Relaxed point defects in RhRu3Tl4O14 (Pmna)

Each is one defect in a periodic cell, named by the atoms that it adds and removes. Nearby atoms may have rearranged, and its site needn't be the most stable one. Unless it was free, the lattice is the bulk crystal's, which may come from another functional.

One O vacancy (O55Rh4Ru12Tl16), relaxed in r2SCAN:
87
Lattice="-7.208 -7.2065 0 0 0 -10.2113 7.2225 -7.2211 0" pbc="T T T"
Ru 0.009 -10.821 -10.186
Tl -3.596 -7.201 -10.205
Tl 3.611 -7.209 -10.209
Tl -3.591 -3.614 -10.201
Rh -0.003 -0.01 -10.189
O -0.006 -9.025 -9.367
O -0.01 -1.828 -9.375
O -3.583 -9.08 -8.951
O 3.618 -9.088 -8.959
O -1.411 -4.038 -8.96
O 1.466 -3.991 -8.952
O -1.436 -11.211 -8.941
O 1.484 -11.175 -8.92
O -5.69 -6.888 -8.94
O -1.478 -6.884 -8.933
O 1.499 -6.877 -8.944
O 5.708 -6.9 -8.939
O -3.592 -5.428 -8.416
O 3.612 -5.428 -8.404
Tl -5.403 -8.971 -7.651
Tl 1.781 -8.963 -7.675
Ru 5.41 -5.456 -7.659
Ru -1.789 -5.442 -7.671
Ru 1.814 -5.443 -7.665
Tl -1.771 -8.981 -7.643
Tl 5.41 -8.978 -7.61
Ru -5.391 -5.443 -7.648
O 0.016 -12.678 -7.07
O 0.012 -5.44 -6.957
O -2.195 -11.252 -6.361
O 2.283 -11.334 -6.35
O -5.023 -6.874 -6.412
O -2.095 -6.885 -6.384
O 2.116 -6.889 -6.388
O 5.04 -6.869 -6.402
O -2.115 -3.966 -6.384
O 2.162 -4.007 -6.374
O 0.017 -9.079 -6.342
O 0.017 -1.865 -6.339
O -3.608 -9.035 -5.943
O 3.59 -9.047 -5.937
Rh -3.568 -7.213 -5.109
Tl 0.013 -7.245 -5.112
Rh 3.583 -7.221 -5.109
Ru -3.584 -3.616 -5.097
Tl 0.001 -3.625 -5.142
Ru 3.582 -3.61 -5.099
Tl 0.016 -14.334 -5.03
Tl -0.009 -10.981 -4.988
O -3.51 -5.391 -4.326
O 3.571 -5.394 -4.32
O -0.003 -5.365 -3.894
O 2.239 -10.401 -3.815
O -2.292 -10.317 -3.819
O -4.999 -7.622 -3.829
O 5.012 -7.615 -3.818
O -2.092 -7.529 -3.815
O 2.099 -7.545 -3.826
O -2.15 -3.197 -3.844
O 2.106 -3.228 -3.847
O 0.002 -8.977 -3.18
O -0.004 -1.717 -3.168
Tl 1.752 -12.65 -2.618
Tl -1.705 -12.644 -2.577
Tl 1.811 -5.448 -2.554
Ru -5.408 -8.961 -2.539
Ru -1.807 -8.978 -2.542
Ru 1.809 -8.984 -2.527
Ru 5.413 -8.97 -2.548
Tl -1.79 -5.44 -2.526
O -3.606 -8.984 -1.784
O 3.61 -9.003 -1.798
O -1.506 -7.535 -1.255
O 1.51 -7.525 -1.267
O -1.461 -3.235 -1.264
O 1.444 -3.22 -1.261
O -1.433 -10.416 -1.248
O 1.402 -10.36 -1.235
O -5.728 -7.578 -1.245
O 5.737 -7.595 -1.235
O 3.598 -5.354 -1.233
O -3.6 -5.343 -1.231
O 0.016 -5.395 -0.831
O 0.055 -12.601 -0.69
Rh 0.007 -7.213 -0.001
Ru 0.002 -3.606 -0.011
Tl 3.595 -3.613 -0.001
